Relaxed structures from a DFT study of the gas-phase ligand exchange TaF5 + Al(CH3)3 → Ta(CH3)F4 + Al(CH3)2F

They can include metastable forms and fragments. Learned potentials proposed many of the starting structures.

A free molecule (1 C, 4 F, 3 H and 1 Ta atoms, singlet), relaxed in ωB97X-D3(BJ):
9
pbc="F F F"
Ta -0.895 0.038 -0.042
C 1.223 -0.069 0.032
H 1.514 -0.555 0.979
H 1.646 -0.623 -0.818
H 1.622 0.959 0.046
F -0.941 -0.928 -1.658
F -1.752 -1.371 0.821
F -1.539 1.541 -0.932
F -0.878 1.007 1.573

The products' complex (1 Al, 3 C, 5 F, 9 H and 1 Ta atoms, singlet), relaxed in ωB97X-D3(BJ):
19
pbc="F F F"
Ta -1.299 0.822 -1.39
F -0.014 2.2 -1.638
F -2.797 1.856 -1.094
F -1.553 0.293 -3.138
F 0.469 -0.278 -1.207
F -0.579 1.046 0.563
Al 0.992 0.081 0.526
C 2.506 1.286 0.52
H 2.684 1.715 1.521
H 2.357 2.122 -0.182
H 3.434 0.765 0.227
C -2.172 -0.966 -0.539
H -1.586 -1.878 -0.73
H -3.144 -1.069 -1.061
H -2.372 -0.893 0.54
C 0.789 -1.524 1.597
H -0.175 -2.033 1.444
H 0.874 -1.294 2.673
H 1.586 -2.252 1.366

An intermediate (1 Al, 3 C, 5 F, 9 H and 1 Ta atoms, singlet), relaxed in ωB97X-D3(BJ):
19
pbc="F F F"
Ta -1.515 0.78 -1.398
F -2.566 -0.402 -0.383
F -2.597 2.277 -1.183
F -0.089 1.658 -2.246
F -0.723 1.425 0.404
F -2.196 0.143 -3.005
Al 0.435 0.076 0.774
C 0.1 -0.883 -1.131
H 1.057 -0.678 -1.631
H -0.557 -1.334 -1.904
H 0.221 -1.758 -0.464
C 2.254 0.735 0.628
H 2.549 1.311 1.522
H 2.38 1.393 -0.247
H 2.979 -0.092 0.529
C -0.317 -0.996 2.206
H -0.311 -0.447 3.163
H -1.361 -1.283 1.998
H 0.258 -1.924 2.369
